Relaxed structures from a DFT study of Si at the Σ11 (113)[1-10] symmetric tilt grain boundary in fcc Cu

They can include metastable forms and reference structures, such as a clean host or a free molecule. Learned potentials proposed many of the starting structures, and made any amorphous part.

A periodic cell (Cu176Si), relaxed in r2SCAN with the first 24 atoms held:
177
Lattice="5.0567 -8.3857 0 5.0567 8.3857 0 0 0 24.0057" pbc="T T T"
Cu 5.689 -6.271 0
Cu 1.896 -2.078 0
Cu 4.424 -2.078 0
Cu 6.953 -2.078 0
Cu 3.16 2.115 0
Cu 5.689 2.115 0
Cu 8.217 2.115 0
Cu 4.424 6.308 0
Cu 3.16 -3.997 1.195
Cu 5.689 -3.997 1.195
Cu 1.896 0.196 1.195
Cu 4.425 0.196 1.195
Cu 6.953 0.196 1.195
Cu 9.481 0.196 1.195
Cu 3.16 4.389 1.195
Cu 5.689 4.389 1.195
Cu 3.16 -3.997 22.811
Cu 5.689 -3.997 22.811
Cu 1.896 0.196 22.811
Cu 4.425 0.196 22.811
Cu 6.953 0.196 22.811
Cu 9.481 0.196 22.811
Cu 3.16 4.389 22.811
Cu 5.689 4.389 22.811
Cu 4.428 -5.913 2.196
Cu 3.162 -1.72 2.195
Cu 5.691 -1.72 2.19
Cu 8.222 -1.72 2.19
Cu 1.898 2.473 2.198
Cu 4.425 2.473 2.197
Cu 6.955 2.472 2.195
Cu 5.692 6.666 2.196
Cu 4.432 -3.62 3.315
Cu 6.958 -3.62 3.313
Cu 0.637 0.575 3.32
Cu 3.164 0.575 3.32
Cu 5.691 0.573 3.318
Cu 8.224 0.573 3.317
Cu 4.426 4.765 3.316
Cu 6.958 4.765 3.315
Cu 6.962 -1.339 4.34
Cu 5.7 -5.528 4.363
Cu 1.904 -1.334 4.358
Cu 4.433 -1.336 4.353
Cu 3.165 2.857 4.364
Cu 5.693 2.856 4.356
Cu 8.229 2.857 4.356
Cu 4.433 7.049 4.354
Cu 3.176 -3.234 5.444
Cu 6.964 0.962 5.444
Cu 5.696 5.151 5.445
Cu 5.706 -3.237 5.451
Cu 1.907 0.964 5.466
Cu 4.43 0.961 5.46
Cu 9.497 0.961 5.46
Cu 3.166 5.148 5.453
Cu 4.445 -5.14 6.511
Cu 6.967 -5.137 6.528
Cu 5.713 -0.951 6.478
Cu 0.647 -0.945 6.506
Cu 3.173 -0.945 6.503
Cu 8.222 -0.95 6.482
Cu 4.433 3.247 6.512
Cu 6.968 3.251 6.494
Cu 5.71 -7.032 7.63
Cu 4.45 -2.856 7.587
Cu 1.913 -2.847 7.576
Cu 6.97 -2.84 7.616
Cu 3.172 1.352 7.63
Cu 5.709 1.358 7.589
Cu 8.229 1.357 7.591
Cu 4.433 5.532 7.592
Cu 3.174 -4.759 8.637
Cu 4.484 -0.567 8.585
Cu 9.459 -0.562 8.592
Cu 6.97 -0.546 8.63
Cu 5.713 3.628 8.637
Cu 5.71 -4.755 8.677
Cu 1.914 -0.568 8.658
Cu 3.178 3.63 8.678
Cu 3.176 -2.503 9.72
Cu 5.719 5.89 9.727
Cu 4.414 -6.644 9.776
Cu 5.699 -2.435 9.774
Cu 8.248 -2.432 9.775
Cu 1.915 1.706 9.838
Cu 4.473 1.738 9.771
Cu 6.971 1.754 9.769
Cu 0.426 -0.318 10.701
Cu 3.401 -0.327 10.691
Cu 4.402 -4.339 10.78
Cu 6.974 -4.309 10.789
Cu 5.771 -0.176 10.796
Cu 8.169 -0.171 10.8
Cu 4.492 4.048 10.778
Cu 6.975 4.027 10.802
Cu 5.581 -6.046 12.007
Cu 4.493 -2.164 12.003
Cu 1.921 -2.059 12.004
Cu 6.979 -2.095 12.003
Si 1.921 0.623 12.004
Cu 5.752 2.097 12.003
Cu 8.207 2.102 12.005
Cu 3.319 2.337 12
Cu 4.408 6.224 12.004
Cu 4.405 -4.336 13.229
Cu 6.98 -4.309 13.216
Cu 5.782 -0.175 13.207
Cu 8.178 -0.171 13.209
Cu 4.496 4.046 13.227
Cu 6.979 4.027 13.206
Cu 0.434 -0.321 13.315
Cu 3.412 -0.324 13.307
Cu 4.418 -6.644 14.236
Cu 5.704 -2.434 14.232
Cu 8.253 -2.432 14.232
Cu 1.92 1.706 14.169
Cu 4.476 1.739 14.23
Cu 6.975 1.754 14.238
Cu 3.177 -2.499 14.282
Cu 5.721 5.886 14.285
Cu 5.713 -4.755 15.329
Cu 1.92 -0.568 15.349
Cu 3.182 3.632 15.33
Cu 3.177 -4.757 15.371
Cu 4.489 -0.564 15.417
Cu 9.463 -0.564 15.421
Cu 6.977 -0.546 15.376
Cu 5.715 3.628 15.371
Cu 5.714 -7.032 16.376
Cu 4.453 -2.855 16.415
Cu 1.916 -2.846 16.43
Cu 6.973 -2.839 16.39
Cu 3.176 1.354 16.375
Cu 5.712 1.358 16.417
Cu 8.232 1.357 16.417
Cu 4.436 5.532 16.418
Cu 4.448 -5.14 17.495
Cu 6.97 -5.136 17.478
Cu 8.224 -0.95 17.529
Cu 0.65 -0.945 17.503
Cu 3.177 -0.944 17.502
Cu 5.715 -0.95 17.527
Cu 4.436 3.246 17.496
Cu 6.971 3.251 17.513
Cu 1.91 0.964 18.54
Cu 4.433 0.962 18.546
Cu 9.501 0.961 18.545
Cu 3.178 -3.234 18.561
Cu 5.707 -3.238 18.554
Cu 6.966 0.963 18.562
Cu 3.168 5.148 18.555
Cu 5.698 5.152 18.561
Cu 5.702 -5.529 19.643
Cu 1.906 -1.335 19.648
Cu 3.167 2.857 19.642
Cu 5.695 2.857 19.65
Cu 8.232 2.857 19.65
Cu 4.433 -1.336 19.653
Cu 6.962 -1.34 19.668
Cu 4.435 7.049 19.652
Cu 4.433 -3.62 20.691
Cu 6.958 -3.621 20.694
Cu 0.639 0.574 20.685
Cu 3.165 0.575 20.685
Cu 5.692 0.574 20.688
Cu 8.226 0.574 20.688
Cu 4.427 4.765 20.691
Cu 6.958 4.764 20.691
Cu 4.429 -5.913 21.81
Cu 3.162 -1.72 21.81
Cu 5.689 -1.72 21.817
Cu 8.222 -1.72 21.816
Cu 1.899 2.472 21.808
Cu 4.426 2.473 21.81
Cu 6.956 2.471 21.809
Cu 5.691 6.666 21.81

A slab (Cu175Si), relaxed in r2SCAN with the first 24 atoms held:
176
Lattice="5.0567 -8.3857 0 5.0567 8.3857 0 0 0 35.59" pbc="T T F"
Cu 3.157 -3.975 16.061
Cu 5.686 -3.975 16.061
Cu 1.893 0.218 16.061
Cu 4.422 0.218 16.061
Cu 6.95 0.218 16.061
Cu 9.479 0.218 16.061
Cu 3.157 4.411 16.061
Cu 5.686 4.411 16.061
Cu 5.686 -6.247 17.254
Cu 1.893 -2.054 17.254
Cu 4.422 -2.054 17.254
Cu 6.95 -2.054 17.254
Cu 3.158 2.139 17.254
Cu 5.686 2.139 17.254
Cu 8.214 2.139 17.254
Cu 4.422 6.332 17.254
Cu 3.157 -3.977 18.452
Cu 5.686 -3.977 18.452
Cu 1.893 0.216 18.452
Cu 4.422 0.216 18.452
Cu 6.95 0.216 18.452
Cu 9.479 0.216 18.452
Cu 3.157 4.409 18.452
Cu 5.686 4.409 18.452
Cu 4.522 -4.391 6.49
Cu 0.655 -0.172 6.51
Cu 3.183 -0.174 6.509
Cu 5.713 -0.161 6.5
Cu 8.238 -0.162 6.501
Cu 4.371 3.996 6.492
Cu 6.973 4.007 6.497
Si 6.975 -4.307 6.566
Cu 4.435 -6.669 7.448
Cu 3.188 -2.48 7.417
Cu 5.716 -2.448 7.403
Cu 8.231 -2.447 7.405
Cu 4.457 1.718 7.447
Cu 6.974 1.74 7.427
Cu 1.917 1.788 7.361
Cu 5.706 5.908 7.418
Cu 3.189 -4.769 8.544
Cu 1.916 -0.577 8.548
Cu 5.699 3.617 8.545
Cu 5.712 -4.781 8.604
Cu 4.444 -0.588 8.556
Cu 6.973 -0.565 8.56
Cu 9.503 -0.589 8.555
Cu 3.176 3.604 8.604
Cu 5.711 -7.052 9.621
Cu 1.915 -2.845 9.617
Cu 4.438 -2.847 9.615
Cu 6.97 -2.846 9.611
Cu 3.173 1.335 9.622
Cu 8.236 1.35 9.626
Cu 5.705 1.35 9.627
Cu 4.446 5.538 9.615
Cu 4.432 -5.133 10.719
Cu 6.966 -5.144 10.74
Cu 0.648 -0.942 10.708
Cu 3.174 -0.941 10.708
Cu 5.703 -0.94 10.707
Cu 8.232 -0.941 10.706
Cu 4.444 3.252 10.719
Cu 6.967 3.26 10.7
Cu 3.17 -3.223 11.778
Cu 5.7 -3.223 11.773
Cu 1.905 0.964 11.786
Cu 4.434 0.968 11.78
Cu 6.963 0.972 11.778
Cu 9.49 0.968 11.781
Cu 3.169 5.162 11.773
Cu 5.698 5.162 11.778
Cu 5.691 -5.518 12.88
Cu 1.904 -1.323 12.871
Cu 4.432 -1.322 12.871
Cu 6.96 -1.321 12.87
Cu 3.17 2.868 12.881
Cu 5.698 2.872 12.874
Cu 8.219 2.871 12.873
Cu 4.432 7.065 12.871
Cu 4.429 -3.604 13.924
Cu 6.956 -3.605 13.925
Cu 0.634 0.587 13.93
Cu 3.164 0.587 13.931
Cu 5.693 0.589 13.927
Cu 8.219 0.589 13.927
Cu 4.426 4.783 13.924
Cu 6.956 4.783 13.925
Cu 4.424 -5.893 15.048
Cu 3.161 -1.7 15.047
Cu 5.69 -1.7 15.045
Cu 8.219 -1.7 15.045
Cu 1.897 2.493 15.048
Cu 4.427 2.494 15.048
Cu 6.954 2.494 15.048
Cu 5.69 6.685 15.046
Cu 4.425 -5.895 19.461
Cu 3.16 -1.702 19.463
Cu 5.689 -1.702 19.46
Cu 8.217 -1.702 19.46
Cu 1.896 2.491 19.459
Cu 4.424 2.491 19.461
Cu 6.953 2.491 19.462
Cu 5.689 6.684 19.462
Cu 4.428 -3.606 20.587
Cu 6.956 -3.605 20.588
Cu 0.636 0.587 20.588
Cu 3.164 0.587 20.587
Cu 5.693 0.587 20.587
Cu 8.221 0.587 20.587
Cu 4.428 4.78 20.587
Cu 6.957 4.78 20.588
Cu 5.696 -5.517 21.634
Cu 1.902 -1.325 21.636
Cu 4.431 -1.324 21.634
Cu 6.96 -1.324 21.634
Cu 3.166 2.869 21.633
Cu 5.694 2.869 21.634
Cu 8.224 2.868 21.635
Cu 4.431 7.061 21.634
Cu 3.17 -3.226 22.735
Cu 5.698 -3.226 22.735
Cu 1.906 0.966 22.735
Cu 4.434 0.967 22.734
Cu 6.963 0.966 22.734
Cu 9.491 0.966 22.734
Cu 3.17 5.159 22.735
Cu 5.698 5.16 22.735
Cu 4.439 -5.135 23.798
Cu 6.967 -5.134 23.798
Cu 0.646 -0.941 23.798
Cu 3.174 -0.941 23.798
Cu 5.703 -0.941 23.797
Cu 8.231 -0.942 23.798
Cu 4.437 3.252 23.797
Cu 6.967 3.252 23.797
Cu 5.707 -7.042 24.887
Cu 1.915 -2.849 24.888
Cu 4.443 -2.849 24.888
Cu 6.971 -2.849 24.888
Cu 3.179 1.343 24.887
Cu 5.707 1.343 24.887
Cu 8.235 1.343 24.887
Cu 4.443 5.536 24.888
Cu 3.183 -4.762 25.962
Cu 5.711 -4.762 25.963
Cu 1.918 -0.569 25.963
Cu 4.447 -0.569 25.963
Cu 6.975 -0.569 25.963
Cu 9.503 -0.569 25.963
Cu 3.182 3.624 25.963
Cu 5.711 3.624 25.961
Cu 4.449 -6.686 27.034
Cu 3.186 -2.493 27.035
Cu 5.714 -2.493 27.035
Cu 8.242 -2.493 27.034
Cu 1.921 1.699 27.034
Cu 4.449 1.699 27.034
Cu 6.978 1.7 27.034
Cu 5.713 5.892 27.034
Cu 4.452 -4.375 28.158
Cu 6.98 -4.375 28.16
Cu 0.659 -0.182 28.158
Cu 3.188 -0.182 28.159
Cu 5.716 -0.182 28.159
Cu 8.244 -0.182 28.158
Cu 4.452 4.01 28.157
Cu 6.98 4.01 28.156
Cu 5.716 -6.28 29.086
Cu 1.923 -2.087 29.086
Cu 4.452 -2.087 29.087
Cu 6.98 -2.087 29.087
Cu 3.187 2.105 29.087
Cu 5.715 2.106 29.087
Cu 8.244 2.106 29.085
Cu 4.451 6.298 29.086

A slab (Cu175Si), relaxed in r2SCAN with the first 24 atoms held:
176
Lattice="5.0567 -8.3857 0 5.0567 8.3857 0 0 0 35.59" pbc="T T F"
Cu 3.157 -3.975 16.061
Cu 5.686 -3.975 16.061
Cu 1.893 0.218 16.061
Cu 4.422 0.218 16.061
Cu 6.95 0.218 16.061
Cu 9.479 0.218 16.061
Cu 3.157 4.411 16.061
Cu 5.686 4.411 16.061
Cu 5.686 -6.247 17.254
Cu 1.893 -2.054 17.254
Cu 4.422 -2.054 17.254
Cu 6.95 -2.054 17.254
Cu 3.158 2.139 17.254
Cu 5.686 2.139 17.254
Cu 8.214 2.139 17.254
Cu 4.422 6.332 17.254
Cu 3.157 -3.977 18.452
Cu 5.686 -3.977 18.452
Cu 1.893 0.216 18.452
Cu 4.422 0.216 18.452
Cu 6.95 0.216 18.452
Cu 9.479 0.216 18.452
Cu 3.157 4.409 18.452
Cu 5.686 4.409 18.452
Cu 4.449 -4.371 6.506
Cu 6.977 -4.371 6.507
Cu 0.656 -0.178 6.507
Cu 3.184 -0.178 6.507
Cu 5.713 -0.178 6.507
Cu 8.241 -0.178 6.507
Cu 4.449 4.015 6.507
Cu 6.977 4.015 6.506
Cu 4.449 -6.658 7.431
Cu 3.184 -2.465 7.432
Cu 5.713 -2.465 7.431
Cu 8.242 -2.465 7.431
Cu 1.921 1.728 7.431
Cu 4.449 1.728 7.432
Cu 6.977 1.728 7.431
Cu 5.713 5.92 7.432
Cu 3.182 -4.777 8.559
Cu 5.711 -4.777 8.559
Cu 1.918 -0.584 8.559
Cu 4.447 -0.584 8.559
Cu 6.975 -0.584 8.56
Cu 9.503 -0.584 8.56
Cu 3.183 3.609 8.559
Cu 5.711 3.609 8.559
Cu 5.708 -7.044 9.624
Cu 1.915 -2.852 9.625
Cu 4.444 -2.852 9.624
Cu 6.972 -2.852 9.624
Cu 3.179 1.341 9.624
Cu 5.708 1.341 9.624
Cu 8.236 1.341 9.624
Cu 4.444 5.534 9.624
Cu 4.44 -5.135 10.709
Cu 6.968 -5.135 10.709
Cu 0.647 -0.942 10.709
Cu 3.176 -0.942 10.71
Cu 5.704 -0.942 10.71
Cu 8.233 -0.942 10.709
Cu 4.44 3.251 10.709
Cu 6.968 3.251 10.709
Cu 3.171 -3.225 11.783
Cu 5.699 -3.225 11.782
Cu 1.907 0.968 11.782
Cu 4.435 0.968 11.782
Cu 6.963 0.968 11.782
Cu 9.492 0.968 11.782
Cu 3.17 5.161 11.782
Cu 5.699 5.161 11.783
Cu 5.695 -5.515 12.87
Cu 1.902 -1.322 12.871
Cu 4.431 -1.322 12.871
Cu 6.959 -1.322 12.87
Cu 3.167 2.87 12.87
Cu 5.695 2.871 12.87
Cu 8.224 2.87 12.87
Cu 4.431 7.063 12.871
Cu 4.427 -3.605 13.928
Cu 6.955 -3.605 13.928
Cu 0.634 0.588 13.928
Cu 3.163 0.588 13.929
Cu 5.691 0.588 13.928
Cu 8.22 0.588 13.928
Cu 4.427 4.781 13.928
Cu 6.955 4.781 13.929
Cu 4.425 -5.893 15.046
Cu 3.161 -1.7 15.046
Cu 5.689 -1.7 15.046
Cu 8.218 -1.7 15.046
Cu 1.896 2.493 15.045
Cu 4.425 2.493 15.046
Cu 6.954 2.493 15.045
Cu 5.689 6.686 15.046
Cu 4.425 -5.893 19.46
Cu 3.163 -1.701 19.461
Cu 5.691 -1.7 19.46
Cu 8.217 -1.701 19.46
Cu 1.897 2.491 19.461
Cu 4.426 2.492 19.461
Cu 6.954 2.493 19.464
Cu 5.688 6.684 19.461
Cu 4.431 -3.604 20.587
Cu 6.959 -3.604 20.589
Cu 0.637 0.589 20.587
Cu 3.167 0.59 20.586
Cu 5.696 0.591 20.587
Cu 8.222 0.589 20.587
Cu 4.43 4.782 20.587
Cu 6.959 4.782 20.584
Cu 5.698 -5.516 21.635
Cu 1.906 -1.322 21.629
Cu 4.436 -1.323 21.634
Cu 6.963 -1.322 21.636
Cu 3.169 2.871 21.634
Cu 5.696 2.873 21.64
Cu 8.228 2.872 21.64
Cu 4.433 7.064 21.634
Cu 3.171 -3.224 22.73
Cu 5.7 -3.225 22.733
Cu 1.909 0.969 22.73
Cu 4.439 0.97 22.73
Cu 6.965 0.972 22.734
Cu 9.492 0.972 22.73
Cu 3.175 5.162 22.733
Cu 5.703 5.163 22.731
Cu 4.445 -5.126 23.81
Cu 6.969 -5.129 23.799
Cu 0.648 -0.938 23.793
Cu 3.176 -0.939 23.793
Cu 5.703 -0.934 23.799
Cu 8.234 -0.932 23.799
Cu 4.434 3.258 23.811
Cu 6.968 3.258 23.804
Cu 5.704 -7.04 24.877
Cu 1.915 -2.845 24.885
Cu 4.442 -2.845 24.884
Cu 6.972 -2.834 24.872
Cu 3.185 1.345 24.876
Cu 5.711 1.35 24.884
Cu 8.237 1.352 24.885
Cu 4.446 5.539 24.885
Cu 3.188 -4.752 25.97
Cu 5.724 -4.758 25.986
Cu 1.92 -0.571 25.955
Cu 4.448 -0.566 25.96
Cu 6.977 -0.556 25.967
Cu 9.506 -0.568 25.962
Cu 3.17 3.629 25.987
Cu 5.708 3.633 25.97
Cu 4.44 -6.693 27.028
Cu 3.183 -2.485 27.035
Cu 5.708 -2.483 27.026
Cu 8.248 -2.483 27.026
Cu 1.923 1.68 27.004
Cu 4.464 1.695 27.026
Cu 6.98 1.714 27.033
Cu 5.718 5.902 27.036
Si 6.978 -4.382 28.179
Cu 4.462 -4.348 28.177
Cu 0.658 -0.166 28.16
Cu 3.189 -0.167 28.158
Cu 5.729 -0.181 28.167
Cu 8.234 -0.181 28.166
Cu 4.44 4.041 28.177
Cu 6.98 4.021 28.169
Cu 5.732 -6.238 29.064
Cu 1.925 -2.072 29.091
Cu 4.44 -2.054 29.097
Cu 6.983 -2.148 29.076
Cu 3.175 2.148 29.063
Cu 5.711 2.114 29.082
Cu 8.252 2.11 29.084
Cu 4.467 6.336 29.097

A slab (Cu176Si), relaxed in r2SCAN with the first 24 atoms held:
177
Lattice="5.0567 -8.3857 0 5.0567 8.3857 0 0 0 35.59" pbc="T T F"
Cu 3.157 -3.975 16.061
Cu 5.686 -3.975 16.061
Cu 1.893 0.218 16.061
Cu 4.422 0.218 16.061
Cu 6.95 0.218 16.061
Cu 9.479 0.218 16.061
Cu 3.157 4.411 16.061
Cu 5.686 4.411 16.061
Cu 5.686 -6.247 17.254
Cu 1.893 -2.054 17.254
Cu 4.422 -2.054 17.254
Cu 6.95 -2.054 17.254
Cu 3.158 2.139 17.254
Cu 5.686 2.139 17.254
Cu 8.214 2.139 17.254
Cu 4.422 6.332 17.254
Cu 3.157 -3.977 18.452
Cu 5.686 -3.977 18.452
Cu 1.893 0.216 18.452
Cu 4.422 0.216 18.452
Cu 6.95 0.216 18.452
Cu 9.479 0.216 18.452
Cu 3.157 4.409 18.452
Cu 5.686 4.409 18.452
Si 5.717 -6.216 5.642
Cu 4.44 -4.4 6.432
Cu 6.99 -4.399 6.433
Cu 0.658 -0.079 6.444
Cu 3.194 -0.188 6.484
Cu 5.714 -0.191 6.499
Cu 8.235 -0.191 6.485
Cu 4.458 4.026 6.504
Cu 6.97 4.025 6.503
Cu 3.194 -2.468 7.415
Cu 5.714 -2.477 7.42
Cu 8.232 -2.468 7.419
Cu 4.476 1.729 7.443
Cu 6.949 1.728 7.445
Cu 5.713 5.964 7.387
Cu 4.36 -6.673 7.498
Cu 2.009 1.714 7.5
Cu 3.178 -4.754 8.556
Cu 5.71 -4.773 8.562
Cu 1.913 -0.591 8.554
Cu 4.44 -0.577 8.552
Cu 6.982 -0.578 8.552
Cu 9.509 -0.593 8.553
Cu 3.186 3.632 8.557
Cu 5.712 3.623 8.56
Cu 5.707 -7.048 9.622
Cu 1.911 -2.846 9.619
Cu 4.444 -2.848 9.61
Cu 6.972 -2.848 9.61
Cu 3.195 1.342 9.649
Cu 5.708 1.345 9.64
Cu 8.22 1.342 9.648
Cu 4.447 5.539 9.618
Cu 4.438 -5.133 10.712
Cu 6.968 -5.132 10.712
Cu 0.647 -0.941 10.714
Cu 3.177 -0.943 10.71
Cu 5.704 -0.938 10.703
Cu 8.232 -0.942 10.711
Cu 4.44 3.258 10.711
Cu 6.967 3.257 10.712
Cu 3.172 -3.221 11.776
Cu 5.699 -3.224 11.772
Cu 1.904 0.969 11.781
Cu 4.439 0.968 11.796
Cu 6.958 0.968 11.796
Cu 9.493 0.968 11.781
Cu 3.17 5.165 11.777
Cu 5.699 5.166 11.781
Cu 5.695 -5.515 12.875
Cu 1.903 -1.321 12.875
Cu 4.434 -1.323 12.87
Cu 6.957 -1.322 12.87
Cu 3.167 2.874 12.873
Cu 5.695 2.875 12.873
Cu 8.224 2.873 12.873
Cu 4.431 7.064 12.875
Cu 4.429 -3.605 13.924
Cu 6.955 -3.604 13.924
Cu 0.635 0.59 13.93
Cu 3.162 0.59 13.927
Cu 5.692 0.587 13.936
Cu 8.222 0.589 13.926
Cu 4.427 4.784 13.928
Cu 6.957 4.783 13.928
Cu 4.425 -5.892 15.049
Cu 3.163 -1.698 15.046
Cu 5.69 -1.7 15.047
Cu 8.217 -1.7 15.045
Cu 1.898 2.494 15.049
Cu 4.426 2.494 15.046
Cu 6.954 2.494 15.046
Cu 5.689 6.685 15.049
Cu 4.426 -5.894 19.46
Cu 3.162 -1.701 19.461
Cu 5.69 -1.702 19.462
Cu 8.217 -1.701 19.46
Cu 1.897 2.491 19.46
Cu 4.426 2.491 19.462
Cu 6.954 2.491 19.463
Cu 5.69 6.684 19.46
Cu 4.429 -3.605 20.587
Cu 6.958 -3.605 20.587
Cu 0.637 0.588 20.587
Cu 3.165 0.588 20.587
Cu 5.694 0.588 20.585
Cu 8.223 0.588 20.586
Cu 4.429 4.781 20.586
Cu 6.958 4.781 20.586
Cu 5.698 -5.516 21.633
Cu 1.904 -1.323 21.633
Cu 4.433 -1.323 21.634
Cu 6.962 -1.323 21.634
Cu 3.169 2.869 21.634
Cu 5.697 2.87 21.636
Cu 8.226 2.869 21.634
Cu 4.433 7.062 21.633
Cu 3.173 -3.225 22.734
Cu 5.701 -3.225 22.734
Cu 1.908 0.968 22.734
Cu 4.437 0.968 22.732
Cu 6.965 0.968 22.732
Cu 9.494 0.967 22.734
Cu 3.172 5.16 22.734
Cu 5.701 5.161 22.732
Cu 4.442 -5.133 23.796
Cu 6.969 -5.133 23.796
Cu 0.649 -0.94 23.796
Cu 3.177 -0.94 23.796
Cu 5.706 -0.94 23.797
Cu 8.234 -0.94 23.796
Cu 4.441 3.253 23.797
Cu 6.97 3.253 23.797
Cu 5.711 -7.041 24.887
Cu 1.918 -2.848 24.886
Cu 4.446 -2.848 24.886
Cu 6.975 -2.848 24.886
Cu 3.182 1.345 24.885
Cu 5.711 1.345 24.885
Cu 8.239 1.345 24.885
Cu 4.446 5.538 24.886
Cu 3.187 -4.76 25.961
Cu 5.714 -4.76 25.96
Cu 1.922 -0.567 25.961
Cu 4.45 -0.567 25.96
Cu 6.979 -0.567 25.961
Cu 9.507 -0.567 25.961
Cu 3.185 3.626 25.961
Cu 5.714 3.626 25.961
Cu 4.453 -6.684 27.032
Cu 3.189 -2.492 27.033
Cu 5.717 -2.491 27.032
Cu 8.246 -2.491 27.032
Cu 1.925 1.701 27.032
Cu 4.453 1.701 27.032
Cu 6.982 1.701 27.032
Cu 5.718 5.894 27.033
Cu 4.456 -4.373 28.157
Cu 6.984 -4.373 28.156
Cu 0.663 -0.18 28.157
Cu 3.191 -0.181 28.156
Cu 5.72 -0.181 28.155
Cu 8.249 -0.18 28.156
Cu 4.455 4.013 28.156
Cu 6.984 4.013 28.156
Cu 5.72 -6.278 29.084
Cu 1.927 -2.085 29.084
Cu 4.455 -2.085 29.084
Cu 6.984 -2.085 29.083
Cu 3.191 2.108 29.084
Cu 5.72 2.108 29.083
Cu 8.249 2.108 29.084
Cu 4.456 6.301 29.083
